Relaxed structures: amorphous Nb70La16Si14 oxide

A learned potential made each cell by melting and quenching, and DFT then relaxed it at 0 K.

A cell of the glass, with its volume free (La5Nb21O68Si4), relaxed in r2SCAN+rVV10:
98
Lattice="10.9092 0 0 0 10.9092 0 0 0 10.9092" pbc="T T T"
O 3.123 8.216 0.313
O 5.749 4.518 0.64
O 2.46 0 0.718
O 9.348 7.482 0.736
O 7.606 2.315 0.809
Si 3.052 6.649 0.798
O 1.457 6.422 1.026
O 6.104 7.032 0.969
Nb 8.668 3.853 1.312
O 4.851 1.756 1.534
Nb 4.357 10.669 1.509
O 6.359 10.722 1.475
O 7.81 5.327 1.948
Nb 0.069 7.48 1.86
O 10.365 3.558 2.114
O 3.923 6.343 2.141
Nb 5.706 5.463 2.239
La 7.322 8.688 2.17
Nb 7.106 1.261 2.515
O 1.159 8.837 2.546
O 4.753 9.133 2.48
O 2.316 2.92 2.601
O 0.133 0.788 2.716
O 8.446 0.137 2.935
O 9.62 8.617 2.909
O 3.405 0.379 3.138
O 7.876 3.019 3.175
Nb 3.899 2.219 3.323
Nb 0.532 2.534 3.348
O 4.972 4.044 3.266
O 0.137 6.295 3.366
Nb 10.592 10.083 3.672
O 5.857 1.305 3.925
O 6.487 6.421 3.876
La 3.191 8.673 4.226
O 9.944 2.599 4.603
Si 8.557 3.386 4.615
Si 1.036 5.751 4.635
O 2.539 6.35 4.605
O 1.14 4.128 4.681
O 8.681 5.014 4.684
O 1.411 1.595 4.859
O 1.128 9.863 4.864
Si 7.568 6.132 5.115
O 9.462 10.061 5.11
O 3.832 2.606 5.163
O 6.584 9.771 5.444
La 4.338 4.977 5.599
O 8.247 7.513 5.58
O 7.588 2.866 5.793
O 3.419 10.521 5.775
O 4.66 7.452 5.948
O 0.363 6.341 6.031
La 5.381 0.862 6.344
O 6.684 5.375 6.28
Nb 8.088 9.355 6.297
Nb 1.563 2.656 6.415
O 2.383 8.445 6.646
Nb 1.803 10.466 6.733
O 2.556 4.22 7.047
O 8.31 0.277 7.064
O 0.217 0.789 7.057
O 0.081 9.164 7.109
O 0.014 3.346 7.173
O 2.584 1.382 7.352
Nb 7.291 3.829 7.493
Nb 0.674 7.486 7.489
O 5.625 2.884 7.557
Nb 4.027 7.757 7.619
O 4.915 9.527 7.75
O 8.894 4.91 7.874
O 4.3 5.806 7.916
O 7.718 8.862 8.164
Nb 9.663 0.842 8.268
O 8.41 2.512 8.406
O 2.234 7.071 8.589
O 2.105 10.008 8.71
O 10.177 7.301 8.756
O 6.377 0.546 8.867
Nb 10.146 3.895 8.893
Nb 2.811 4.857 8.929
O 6.485 4.54 9.189
O 0.919 4.805 9.218
O 5.291 7.699 9.272
Nb 6.09 9.717 9.312
O 9.626 10.25 9.367
O 10.527 2.094 9.502
O 3.425 3.302 9.572
O 7.787 6.796 9.764
Nb 9.125 8.381 9.922
La 5.544 2.465 10.116
Nb 6.139 6.191 10.126
O 3.689 5.793 10.497
Nb 1.987 9.544 10.508
O 4.666 10.253 10.502
O 9.31 4.428 10.582
O 7.479 9.212 10.678
O 0.292 8.855 10.857

A cell of the glass, with its volume free (La5Nb21O68Si4), relaxed in r2SCAN+rVV10:
98
Lattice="11.0849 0 0 0 11.0849 0 0 0 11.0849" pbc="T T T"
O 3.206 7.637 0.091
Nb 0.562 4.899 0.45
O 9.426 8.172 0.534
O 6.73 0.333 0.566
O 7.492 5.981 0.613
Nb 10.846 9.447 0.764
La 4.258 10.949 0.756
Si 7.383 1.753 0.945
O 5.332 8.775 1.188
O 4.767 5.661 1.421
O 11.067 0.05 1.615
O 1.919 5.4 1.599
O 8.813 1.598 1.66
O 10.827 3.448 1.712
Nb 8.751 6.626 1.671
O 6.315 2.599 1.915
O 10.655 6.065 1.864
Nb 4.428 7.32 1.97
Nb 10.597 1.758 2.356
O 0.371 8.548 2.361
O 2.655 10.204 2.407
O 7.879 8.226 2.52
O 1.472 1.886 3.026
O 2.75 7.404 2.968
O 4.993 0.399 3.24
O 8.273 5.673 3.285
Nb 1.177 5.96 3.346
O 5.626 7.287 3.515
O 4.024 2.907 3.612
Nb 1.796 9.154 3.587
Nb 5.789 2.282 3.735
Si 7.001 8.086 3.892
O 7.528 1.577 4.147
O 2.151 4.648 4.062
O 10.14 1.67 4.154
O 10.684 5.365 4.285
Nb 2.307 2.62 4.444
O 6.419 9.494 4.551
O 3.417 9.382 4.908
O 0.769 9.999 4.863
Nb 4.893 10.505 4.865
O 1.295 7.23 4.961
O 8.044 7.577 5.046
O 6.102 3.708 5.056
Nb 8.978 5.658 5.053
O 2.891 1.035 5.473
O 5.465 1.202 5.527
Nb 8.817 1.4 5.523
O 0.76 3.085 5.491
O 8.73 3.859 5.517
O 8.802 10.712 5.737
O 3.325 3.376 6.38
O 10.176 6.662 6.357
Si 0.737 6.781 6.464
Nb 6.908 3.879 6.732
O 7.566 5.72 6.651
La 1.782 10.309 6.926
Nb 4.23 1.756 6.976
O 7.772 2.198 7.018
O 1.372 5.332 6.95
La 9.223 8.783 6.971
O 4.605 10.601 7
O 10.26 1.63 7.075
Nb 0.095 3.279 7.218
O 5.149 5.312 7.195
O 0.919 8.017 7.494
O 5.441 8.246 7.575
Nb 3.337 4.947 7.668
O 5.517 2.769 7.783
O 9.819 4.342 8.053
O 10.79 10.363 8.097
Nb 6.424 6.71 8.192
Si 4.672 9.521 8.275
O 3.162 1.102 8.359
O 1.342 2.834 8.41
O 3.131 6.649 8.4
O 8.067 10.609 8.488
O 3.102 9.217 8.643
O 7.918 7.75 8.672
O 7.221 4.591 8.853
Nb 9.582 0.348 8.992
O 3.558 4.084 9.242
O 9.728 2.178 9.64
Nb 8.834 3.855 9.633
O 5.354 10.024 9.634
Nb 2.167 7.681 9.727
O 5.656 6.548 9.788
Nb 2.591 2.132 10.031
O 1.015 6.198 10.163
O 0.92 9.048 10.486
La 7.313 9.249 10.711
O 9.566 10.548 10.663
O 2.128 0.582 10.79
O 7.48 2.844 10.801
La 5.523 4.32 10.825
O 9.723 4.929 10.797
O 4.227 2.18 10.935
O 1.434 3.378 10.89

A cell of the glass, with its volume free (La5Nb21O68Si4), relaxed in r2SCAN+rVV10:
98
Lattice="11.4042 0 0 0 11.4042 0 0 0 11.4042" pbc="T T T"
O 10.228 4.178 0.012
Nb 4.601 7.529 0.053
Nb 9.188 5.697 0.337
O 2.274 6.765 0.68
O 3.91 9.133 0.782
O 5.746 0.457 0.856
Si 5.659 2.099 0.93
O 0.015 8.657 0.939
O 4.123 2.539 1.037
O 1.289 3.206 0.955
O 8.726 7.5 1.136
O 2.797 0.112 1.151
O 4.827 6.138 1.174
O 11.252 5.952 1.601
Nb 1.103 7.299 1.95
O 6.689 2.543 2.094
O 8.679 4.96 2.069
O 9.179 1.366 2.386
La 10.757 3.636 2.384
O 6.604 9.457 2.374
O 0.449 11.358 2.56
Nb 8.033 8.162 2.711
O 1.825 9.038 2.811
O 9.432 9.727 2.752
Nb 2.496 10.866 2.927
Si 7.804 1.992 3.127
O 6.77 6.772 3.137
Nb 10.184 11.304 3.191
O 4.383 10.637 3.309
O 3.038 3.995 3.465
La 4.404 5.851 3.474
O 1.937 6.693 3.56
O 2.498 1.125 3.755
O 9.157 7.076 3.821
O 7.14 0.716 3.908
Nb 7.807 5.173 3.947
Nb 6.161 10.476 3.937
O 8.462 3.195 3.964
O 6.152 4.524 4.197
O 0.448 2.797 4.326
O 10.634 5.064 4.379
O 7.619 9.249 4.62
Nb 2.502 2.785 4.665
O 11.365 7.956 4.83
O 3.829 7.845 4.921
Nb 1.866 8.334 4.874
O 10.287 0.275 5.027
O 2.137 10.153 4.972
Nb 9.999 6.832 5.589
O 8.375 5.589 5.672
O 5.637 10.13 5.727
O 3.878 2.513 5.836
Nb 11.244 3.988 5.815
O 6.131 7.412 6.008
O 1.665 3.9 6.233
Si 4.525 7.262 6.309
O 4.124 5.724 6.374
Si 10.131 0.898 6.533
O 9.051 8.2 6.507
Nb 7.215 8.831 6.535
O 10.302 2.525 6.569
O 1.728 7.847 6.727
O 10.883 5.638 6.82
O 8.619 0.553 6.965
O 11.194 0.229 7.533
O 4.152 8.251 7.542
La 3.608 3.855 7.744
La 4.257 10.877 7.672
O 2.439 1.03 7.846
O 6.909 10.233 7.865
O 5.766 1.293 8.17
O 7.185 7.9 8.361
Nb 7.481 0.82 8.491
O 2.082 5.748 8.509
Nb 2.4 7.575 8.494
O 5.755 4.424 8.597
O 2.321 9.91 8.718
Nb 1.207 0.052 8.825
O 8.186 2.613 8.882
Nb 7.02 3.851 9.684
O 0.996 7.802 9.743
Nb 7.168 9.167 9.703
O 3.828 7.144 9.837
O 5.191 9.988 9.894
O 11.304 10.221 9.874
O 7.631 11.213 10.017
O 2.686 3.475 10.075
O 8.941 8.943 10.235
O 3.704 0.726 10.254
O 1.132 1.171 10.364
O 10.343 6.632 10.506
La 0.978 5.234 10.64
O 7.719 5.343 10.576
Nb 10.817 8.638 10.604
O 6.248 2.751 10.965
O 6.389 8.048 11.065
Nb 2.463 2.187 11.375
Nb 4.402 10.873 11.371

A cell of the glass, with its volume free (La4Nb22O71Si5), relaxed in r2SCAN+rVV10:
102
Lattice="11.5326 0 0 0 11.5326 0 0 0 11.5326" pbc="T T T"
O 10.655 2.455 0.163
O 6.647 0.092 0.323
O 8.859 9.74 0.472
O 4.049 10.598 0.568
O 7.541 7.527 1
Si 1.756 2.054 1.45
O 3.242 7.816 1.355
Nb 5.446 10.86 1.68
O 1.371 3.635 1.798
O 3.256 1.803 1.923
O 9.6 4.368 1.918
Nb 10.528 2.659 2.092
O 0.556 1.27 2.258
Nb 8.548 8.772 2.26
O 7.174 10.164 2.563
O 5.441 6.511 2.702
O 9.436 6.992 2.669
O 10.14 9.48 2.692
O 9.282 1.638 2.829
O 4.909 9.326 2.899
O 5.237 0.625 3
Nb 3.864 7.582 3.149
O 2.855 5.884 3.249
La 0.715 10.178 3.448
Nb 1.549 4.566 3.539
Nb 9.875 5.44 3.454
O 0.259 6.163 3.637
O 11.18 3.685 3.722
Nb 3.678 1.471 3.814
O 7.457 8.141 3.937
O 2.471 0.235 4.053
O 2.765 3.19 4.183
O 8.096 5.136 4.251
Nb 6.364 6.088 4.299
O 2.625 8.54 4.26
Nb 6.238 9.558 4.533
O 5.369 4.712 4.847
O 10.669 10.984 4.831
O 5.089 7.591 4.967
O 7.14 11.088 5.024
La 9.118 1.278 5.219
O 11.303 8.374 5.282
O 4.426 10.156 5.383
O 1.501 4.996 5.508
O 4.534 1.692 5.605
O 10.154 5.836 5.571
Nb 0.405 6.635 5.698
O 1.315 10.18 5.813
O 9.04 3.411 6.084
O 7.151 6.478 6.182
Nb 2.948 9.336 6.226
O 11.433 1.658 6.319
La 3.598 4.214 6.448
O 6.705 9.164 6.484
Nb 10.861 9.991 6.451
Nb 8.503 5.036 6.583
O 2.15 7.425 6.559
O 9.166 10.916 6.753
O 7.25 1.228 6.915
Nb 7.317 11 7.241
O 4.665 5.992 7.313
Nb 5.719 7.452 7.281
Nb 4.281 1.012 7.354
O 2.51 2.204 7.367
O 2.842 11.299 7.404
Nb 0.946 1.101 7.611
O 0.111 6.583 7.588
O 9.919 8.625 7.616
O 4.278 8.719 7.618
O 7.15 4.293 7.773
O 0.077 10.904 7.896
O 5.435 11.17 8.012
O 4.86 2.76 8.14
O 9.307 5.712 8.202
O 1.939 9.182 8.308
Nb 1.687 7.396 8.617
O 2.421 5.537 8.853
Nb 10.021 7.325 8.893
O 6.471 7.37 8.926
O 7.977 10.831 9.088
O 0.179 1.795 9.199
Nb 7.327 3.668 9.544
O 3.883 0.989 9.586
O 8.788 2.781 9.629
Si 4.494 2.473 9.744
La 3.863 10.109 9.688
O 0.17 7.516 9.822
O 8.699 7.772 10.106
Si 2.305 4.688 10.238
O 2.966 7.891 10.225
O 3.452 3.56 10.279
O 0.825 4.047 10.354
O 5.936 2.649 10.45
Si 0.345 2.516 10.629
O 7.46 5.252 10.646
O 6.191 9.165 10.785
Nb 7.593 10.364 10.846
Nb 6.903 7.026 10.886
O 5.056 6.677 11.287
O 1.583 1.756 11.401
O 2.579 5.662 11.507
Si 3.482 7.005 11.49

A cell of the glass, with its volume free (La5Nb21O68Si4), relaxed in r2SCAN+rVV10:
98
Lattice="11.0708 0 0 0 11.0708 0 0 0 11.0708" pbc="T T T"
Nb 5.521 8.299 0.146
O 1.968 1.217 0.31
Nb 6.182 1.738 0.274
Si 5.943 4.97 0.444
Si 9.304 3.261 0.544
O 7.35 0.176 0.579
O 10.093 7.256 0.62
O 8.797 4.826 0.678
O 1.711 7.564 0.925
O 10.894 3.355 0.967
O 4.381 9.503 1.087
Nb 8.415 6.594 1.162
Nb 0.969 0.18 1.329
O 10.226 0.566 1.368
O 4.391 7.057 1.383
O 2.447 4.091 1.545
O 8.471 2.458 1.785
O 6.824 7.727 1.84
O 5.417 1.923 1.855
O 6.081 5.065 2.057
Nb 8.515 10.925 2.096
Nb 3.17 8.348 2.185
O 9.181 9.273 2.256
O 1.769 9.855 2.371
Nb 0.962 3.79 2.489
La 11.054 7.894 2.815
O 1.163 1.634 2.905
O 8.941 6.295 2.93
O 0.479 5.475 3.141
Nb 5.665 6.952 3.272
Si 8.715 2.51 3.444
O 7.129 10.868 3.356
O 2.204 7.513 3.57
O 4.611 8.44 3.554
La 5.194 3.378 3.737
O 9.971 3.526 3.681
O 9.193 0.962 3.813
O 4.424 5.717 3.916
O 7.356 2.87 4.167
O 2.126 3.63 4.173
O 3.797 1.3 4.349
Nb 2.12 1.766 4.605
Nb 9.872 5.284 4.7
O 6.801 7.214 4.776
O 10.388 7.244 5.066
Nb 7.891 10.959 5.22
La 2.553 5.884 5.323
O 8.9 9.456 5.583
O 6.289 9.928 5.663
O 8.588 4.85 5.782
O 1.008 0.866 5.915
O 4.591 4.086 5.895
O 0.245 4.825 5.903
O 2.501 8.195 6.287
Nb 6.846 8.285 6.393
O 8.033 1.147 6.499
O 2.565 2.689 6.508
Nb 10.152 8.032 6.843
Si 4.09 3.088 7.025
O 5.044 1.767 7.239
O 8.441 7.404 7.176
O 5.35 7.632 7.249
O 10.441 2.834 7.31
O 10.888 9.696 7.348
O 0.292 6.722 7.449
Nb 0.971 1.877 7.554
O 3.365 6.182 7.702
Nb 3.342 8.242 7.836
O 3.982 10.055 7.824
O 7.355 9.558 7.941
Nb 11.063 4.844 7.957
La 8.019 3.009 8.102
O 6.44 5.023 8.194
O 4.045 3.835 8.476
O 2.849 1.302 8.631
O 1.312 3.56 8.598
O 9.445 4.92 8.625
Nb 4.537 0.573 8.702
Nb 4.899 5.66 8.781
O 0.462 0.734 8.912
O 6.619 1.05 9.221
O 1.955 8.297 9.176
O 10.296 8.205 9.283
Nb 10.765 10.108 9.28
Nb 7.305 10.258 9.589
O 4.667 7.486 9.708
O 9.165 10.84 9.708
O 0.812 5.701 9.828
O 5.39 10.06 9.957
O 8.958 2.591 10.223
La 2.699 3.237 10.437
Nb 0.694 7.417 10.39
O 4.514 1.57 10.47
O 4.534 4.982 10.658
O 7.386 8.705 10.713
O 6.746 6.256 10.918
O 6.568 3.552 10.968
O 0.573 9.836 10.963

A cell of the glass, with its volume free (La5Nb21O68Si4), relaxed in r2SCAN+rVV10:
98
Lattice="11.2169 0 0 0 11.2169 0 0 0 11.2169" pbc="T T T"
O 2.384 1.023 0.238
O 0.822 3.251 0.158
O 5.026 8.084 0.247
Si 0.873 1.64 0.358
O 6.855 3.511 0.416
O 2.305 7.53 0.538
Nb 8.785 9.56 0.567
La 2.464 4.927 0.715
O 6.953 9.853 0.972
Nb 10.144 6.697 1.186
O 9.112 5.188 1.604
O 8.64 7.864 1.592
O 9.522 10.884 1.636
O 8.855 2.389 1.748
O 3.664 3.208 1.694
O 0.484 1.209 1.906
O 6.317 5.76 1.9
Nb 7.403 4.378 2.138
Nb 2.008 7.989 2.188
O 1.802 9.93 2.203
O 0.138 7.328 2.429
La 6.201 8.154 2.546
Nb 9.816 1.306 2.836
O 2.32 6.078 2.843
O 3.799 0.725 2.999
O 6.15 3.124 3.054
O 3.782 8.019 3.125
Nb 1.936 0.311 3.198
Nb 4.311 2.87 3.346
O 1.971 2.333 3.817
O 5.913 10.378 3.774
O 10.579 2.741 3.878
O 8.489 0.622 3.963
O 7.999 5.071 3.984
O 7.935 8.781 4.067
O 0.101 0.084 4.165
O 3.897 4.448 4.278
Nb 3.569 6.367 4.297
Si 0.76 3.085 4.612
O 5.553 6.577 4.621
O 2.623 10.648 4.79
Nb 7.654 10.36 4.866
Nb 4.523 11.16 4.881
O 0.955 4.701 4.996
O 4.469 1.837 5.089
Nb 6.942 5.531 5.417
O 2.673 7.078 5.629
Si 11.104 10.553 5.629
O 0.479 9.083 5.722
O 6.292 0.259 5.943
O 6.353 3.939 5.875
O 4.773 9.235 5.92
O 9.502 10.644 6.054
O 0.795 2.712 6.22
Si 1.104 4.294 6.621
O 7.469 9.546 6.66
O 0.685 0.214 6.763
O 4.155 0.114 7.012
O 7.598 6.374 7.011
La 2.355 9.083 7.049
O 2.629 4.549 7.102
La 5.441 2.251 7.269
Nb 5.628 10 7.41
O 0.039 4.854 7.714
Nb 8.756 10.531 8.022
O 9.08 8.575 8.12
O 5.147 4.474 8.207
O 3.697 7.128 8.206
O 9.592 1.034 8.25
O 6.217 8.393 8.546
O 6.968 11.182 8.506
Nb 0.4 0.834 8.562
Nb 3.5 5.424 8.607
O 1.08 7.751 8.606
O 10.774 10.08 8.7
O 0.793 2.625 8.844
Nb 7.818 7.126 8.769
O 2.031 11.125 9.038
O 6.893 2.767 9.119
O 4.448 9.941 9.075
O 9.637 6.553 9.223
Nb 10.723 8.219 9.242
O 4.233 1.986 9.403
Nb 0.003 4.356 9.603
O 1.933 5.101 9.646
O 7.147 5.668 9.805
O 9.604 3.648 9.923
Nb 6.059 4.205 10.015
Nb 3.625 0.448 10.095
O 8.735 10.528 10.142
O 7.657 8.244 10.422
La 8.464 1.741 10.543
O 4.365 4.998 10.504
Nb 5.855 9.258 10.48
O 11.035 0.931 10.567
O 5.037 11.004 11.14
O 11.202 5.723 11.161
O 10.46 8.418 11.162
